Relaxed point defects in LaTaO4 (P21/c)

Each is one defect in a periodic cell, named by the atoms that it adds and removes. Nearby atoms may have rearranged, and its site needn't be the most stable one. Unless it was free, the lattice is the bulk crystal's, which may come from another functional.

N in place of one O atom (La8NO31Ta8, charge +1, atomic moments summing to 1.4 μB), loosely relaxed in r2SCAN:
48
Lattice="7.6702 -5.5762 0.0087 -7.6702 -5.5762 -0.0087 1.5584 -5.5762 -7.6628" pbc="T T T"
O 2.772 -10.272 -7.251
N -4.926 -10.026 -7.302
La -3.535 -12.508 -6.901
La 4.092 -12.457 -6.898
O -1.218 -13.886 -6.61
O -1.21 -8.318 -6.614
O -1.609 -11.253 -6.364
O 6.063 -11.26 -6.353
Ta -0.018 -12.463 -6.129
O 1.67 -7.907 -6.097
Ta -0.008 -6.898 -6.144
O 1.67 -13.465 -6.019
O 0.762 -5.102 -5.5
O 0.717 -10.685 -5.42
Ta 2.391 -9.68 -5.4
Ta -5.319 -9.609 -5.202
O -3.67 -8.459 -5.086
O 4.003 -8.474 -5.125
O 3.553 -5.505 -4.929
O 3.57 -11.093 -4.848
La 5.952 -9.657 -4.564
La -1.674 -9.634 -4.561
O -0.416 -13.038 -4.225
O -0.397 -7.419 -4.231
O 1.983 -9.17 -3.505
O 1.971 -3.655 -3.353
La -4.318 -7.091 -3.055
La 3.322 -7.058 -3.084
O -2.024 -11.233 -2.798
O -2.012 -5.653 -2.765
O -2.372 -8.287 -2.532
O 5.266 -8.287 -2.526
O 0.865 -11.607 -2.264
Ta -0.796 -7.058 -2.296
Ta 6.85 -7.083 -2.301
O 0.872 -6.03 -2.23
Ta 1.621 -9.843 -1.732
O -0.065 -8.872 -1.61
O -0.072 -3.261 -1.575
Ta 1.591 -4.289 -1.471
O -4.509 -5.476 -1.268
O 3.199 -5.497 -1.271
O 2.787 -8.447 -1.046
O 2.817 -2.869 -1.015
La -2.488 -4.309 -0.733
La 5.187 -4.324 -0.729
O -1.177 -6.515 -0.388
O 6.49 -6.49 -0.4

N in place of one O atom (La8NO31Ta8, charge +3, atomic moments summing to 1.5 μB), loosely relaxed in r2SCAN:
48
Lattice="7.6702 -5.5762 0.0087 -7.6702 -5.5762 -0.0087 1.5584 -5.5762 -7.6628" pbc="T T T"
N -5.649 -10.877 -7.596
O 2.741 -10.275 -7.261
La -3.501 -12.516 -6.892
La 4.128 -12.458 -6.908
O -1.288 -13.846 -6.634
O -1.18 -8.273 -6.624
O 6.177 -11.284 -6.456
O -1.573 -11.239 -6.355
O 1.595 -13.656 -6.206
Ta 0.001 -12.463 -6.215
O 1.624 -7.933 -6.117
Ta -0.003 -6.933 -5.89
O 0.78 -10.81 -5.372
Ta 2.38 -9.703 -5.414
O 0.704 -5.161 -5.214
Ta -5.411 -9.579 -5.114
O 3.941 -8.461 -5.1
O -3.746 -8.427 -5.095
O -4.142 -11.022 -4.992
O 3.634 -11.066 -4.893
La -1.792 -9.665 -4.574
La 5.872 -9.715 -4.613
O -0.369 -13.185 -4.312
O -0.401 -7.529 -4.168
O 1.961 -9.195 -3.493
O 1.936 -3.544 -3.348
La 3.353 -7.058 -3.084
La -4.312 -7.009 -3.042
O -2.07 -5.657 -2.765
O -1.963 -11.274 -2.698
O -2.377 -8.262 -2.553
O 5.31 -8.289 -2.562
O 0.871 -11.565 -2.456
Ta 6.975 -7.138 -2.546
O 0.786 -5.918 -2.288
Ta -0.818 -7.02 -2.241
Ta 1.57 -9.795 -1.766
O -0.058 -8.788 -1.537
O -0.026 -3.067 -1.46
Ta 1.562 -4.261 -1.443
O 3.138 -5.489 -1.303
O -4.614 -5.441 -1.189
O 2.745 -8.453 -1.033
O 2.856 -2.883 -1.029
La -2.563 -4.257 -0.755
La 5.065 -4.222 -0.77
O -1.177 -6.444 -0.397
O 7.076 -5.933 -0.135

N in place of one O atom (La8NO31Ta8, atomic moments summing to 0.7 μB), loosely relaxed in r2SCAN:
48
Lattice="7.6702 -5.5762 0.0087 -7.6702 -5.5762 -0.0087 1.5584 -5.5762 -7.6628" pbc="T T T"
O -4.91 -10.252 -7.276
O 2.761 -10.226 -7.266
La -3.619 -12.43 -6.929
La 4.065 -12.432 -6.915
O -1.266 -13.865 -6.615
O -1.246 -8.305 -6.62
O -1.67 -11.201 -6.407
O 6.051 -11.231 -6.357
N 1.688 -13.453 -6.152
Ta -0.076 -12.421 -6.141
O 1.631 -7.9 -6.055
Ta -0.04 -6.889 -6.139
O 0.673 -10.662 -5.437
Ta -5.291 -9.7 -5.357
Ta 2.365 -9.67 -5.35
O 0.716 -5.138 -5.42
O 3.966 -8.465 -5.122
O -3.71 -8.443 -5.089
O 3.553 -11.101 -4.873
O 3.62 -5.529 -4.878
La -1.741 -9.64 -4.58
La 5.956 -9.624 -4.572
O -0.406 -13.003 -4.242
O -0.435 -7.453 -4.231
O 1.982 -9.283 -3.431
O 1.978 -3.714 -3.441
La -4.387 -7.096 -3.08
La 3.278 -7.093 -3.091
O -1.998 -11.199 -2.781
O -1.999 -5.625 -2.792
O -2.416 -8.273 -2.533
O 5.26 -8.26 -2.547
Ta -0.817 -7.064 -2.318
Ta 6.861 -7.051 -2.292
O 0.863 -11.623 -2.223
O 0.858 -6.051 -2.215
O -0.079 -8.833 -1.603
O -0.078 -3.254 -1.624
Ta 1.594 -9.849 -1.524
Ta 1.59 -4.279 -1.517
O -4.474 -5.478 -1.305
O 3.199 -5.479 -1.298
O 2.792 -8.424 -1.05
O 2.784 -2.847 -1.05
La -2.504 -4.3 -0.757
La 5.17 -4.298 -0.732
O -1.234 -6.521 -0.405
O 6.46 -6.506 -0.393

N in place of one O atom (La8NO31Ta8, charge +2, atomic moments summing to 0.7 μB), loosely relaxed in r2SCAN:
48
Lattice="7.6702 -5.5762 0.0087 -7.6702 -5.5762 -0.0087 1.5584 -5.5762 -7.6628" pbc="T T T"
O 8.717 -11.39 -7.63
N -5.55 -10.618 -7.423
O 2.761 -10.25 -7.267
La -3.552 -12.51 -6.904
La 4.12 -12.427 -6.919
O -1.132 -8.24 -6.677
O -1.293 -13.851 -6.638
O 6.158 -11.256 -6.48
O -1.604 -11.236 -6.37
O 1.592 -13.598 -6.162
Ta -0.012 -12.464 -6.233
O 1.646 -7.931 -6.086
Ta 0.034 -6.867 -5.969
O 0.75 -10.79 -5.407
Ta 2.371 -9.704 -5.385
Ta -5.386 -9.656 -5.231
O -3.733 -8.479 -5.177
O 3.943 -8.47 -5.09
O 0.641 -5.13 -5.135
O 3.625 -11.09 -4.903
O 3.555 -5.498 -4.927
La -1.764 -9.655 -4.596
La 5.884 -9.713 -4.615
O -0.403 -13.148 -4.303
O -0.409 -7.483 -4.215
O 1.952 -9.284 -3.463
O 1.964 -3.612 -3.391
La -4.354 -7.051 -3.075
La 3.303 -7.101 -3.08
O -2.071 -5.654 -2.783
O -1.944 -11.255 -2.688
O -2.403 -8.268 -2.598
O 5.282 -8.281 -2.539
Ta 6.958 -7.137 -2.524
O 0.877 -11.627 -2.381
Ta -0.818 -7.034 -2.295
O 0.802 -5.962 -2.258
Ta 1.539 -9.858 -1.652
O -0.092 -8.787 -1.6
Ta 1.582 -4.261 -1.483
O -0.047 -3.115 -1.487
O 3.159 -5.491 -1.319
O -4.581 -5.476 -1.205
O 2.709 -8.483 -0.99
O 2.849 -2.874 -1.046
La -2.557 -4.281 -0.762
La 5.114 -4.227 -0.778
O -1.206 -6.469 -0.421

N in place of one O atom (La20NO79Ta20, charge -1), loosely relaxed in r2SCAN:
120
Lattice="6.1117 -5.5762 7.6716 -9.2286 0 7.6541 -7.6702 -11.1524 -0.0087" pbc="T T T"
La -5.181 -6.878 0.74
O -2.786 -2.732 1.048
O -3.208 -5.676 1.292
Ta -1.585 -1.301 1.525
O 0.081 -2.323 1.613
Ta -6.85 -9.705 2.224
O -0.869 -5.108 2.216
O -8.559 -10.699 2.282
O -5.258 -8.464 2.556
O -5.659 -11.105 2.818
O -5.672 -5.53 2.785
La -3.293 -9.64 3.089
La -3.281 -4.058 3.08
O -1.999 -7.447 3.43
O -1.992 -1.884 3.432
O -7.241 -3.713 4.223
O 0.425 -3.711 4.23
O -7.257 -9.271 4.275
La -5.968 -12.67 4.579
La -5.988 -7.127 4.562
La -5.969 -1.516 4.563
O -11.224 -11.201 4.851
O -3.572 -11.197 4.882
O -3.551 -5.619 4.873
O -3.99 -13.839 5.118
O -11.647 -8.271 5.103
O -3.981 -8.265 5.13
O -3.984 -2.693 5.122
Ta -2.37 -12.635 5.346
Ta -10.051 -7.058 5.346
Ta -2.375 -1.485 5.347
Ta -2.377 -7.06 5.35
O -8.375 -6.051 5.435
O -0.697 -6.055 5.443
O -8.373 -11.634 5.453
O -9.311 -3.262 6.04
O -1.644 -3.262 6.047
Ta -7.637 -9.832 6.104
Ta 0.033 -9.848 6.141
O -9.329 -8.828 6.07
O -1.642 -8.834 6.058
Ta -7.634 -4.273 6.137
Ta 0.031 -4.277 6.157
O -13.692 -11.071 6.329
O -6.042 -11.055 6.372
O -6.038 -5.486 6.361
O 1.645 -5.483 6.363
O -6.452 -13.993 6.618
O -6.445 -8.415 6.638
O 1.228 -8.421 6.628
O -6.447 -2.845 6.615
La -4.043 -15.462 6.9
La -11.732 -9.881 6.894
La -4.063 -9.886 6.916
La -4.057 -4.311 6.912
O -10.45 -12.068 7.245
O -2.758 -12.077 7.264
O -10.449 -6.493 7.258
O -2.778 -6.502 7.259
O 4.897 -6.51 7.267
N -15.739 -10.245 8.045
O -0.35 -4.674 8.046
O -8.026 -10.227 8.073
O -0.353 -10.241 8.064
O -8.023 -4.66 8.056
La -6.751 -12.405 8.393
La -6.736 -6.848 8.407
La 0.937 -6.837 8.409
La -6.739 -1.255 8.41
O -4.313 -13.898 8.696
O -12.023 -8.315 8.693
O -4.35 -8.312 8.702
O -4.329 -2.744 8.703
O -12.423 -11.241 8.936
O -4.76 -11.248 8.95
O -4.759 -5.67 8.956
O 2.922 -5.667 8.95
O -9.147 -13.462 9.246
Ta -10.82 -12.454 9.164
Ta -3.145 -12.454 9.186
Ta -10.831 -6.884 9.176
Ta -3.152 -6.884 9.182
O -1.472 -13.428 9.332
O -9.155 -7.887 9.272
O -1.48 -7.896 9.27
O -10.093 -10.682 9.883
O -2.431 -10.666 9.884
O -2.417 -5.113 9.862
Ta -8.417 -15.233 9.992
Ta -8.417 -9.674 9.954
Ta -0.744 -9.677 9.971
Ta -8.416 -4.099 9.975
O -6.799 -14.03 10.167
O -6.817 -8.456 10.199
O 0.853 -8.461 10.198
O -6.813 -2.893 10.195
O -7.232 -5.533 10.448
O 0.45 -5.525 10.444
O -7.224 -11.096 10.45
La -4.824 -15.204 10.735
La -4.843 -9.637 10.743
La -4.82 -4.051 10.746
O -11.238 -12.997 11.07
O -3.567 -13.007 11.097
O -3.555 -7.456 11.086
O -8.799 -14.822 11.833
O -8.799 -9.283 11.892
La -7.526 -12.685 12.226
La -7.518 -7.104 12.234
O -5.123 -11.196 12.545
O -5.114 -5.631 12.528
O -5.536 -8.273 12.783
Ta -3.921 -7.061 13.011
O -9.932 -11.616 13.088
O -2.256 -6.057 13.069
O -10.877 -14.404 13.623
Ta -9.21 -15.453 13.876
O -7.6 -11.064 14.026
O -7.992 -13.989 14.248
La -5.625 -9.882 14.579
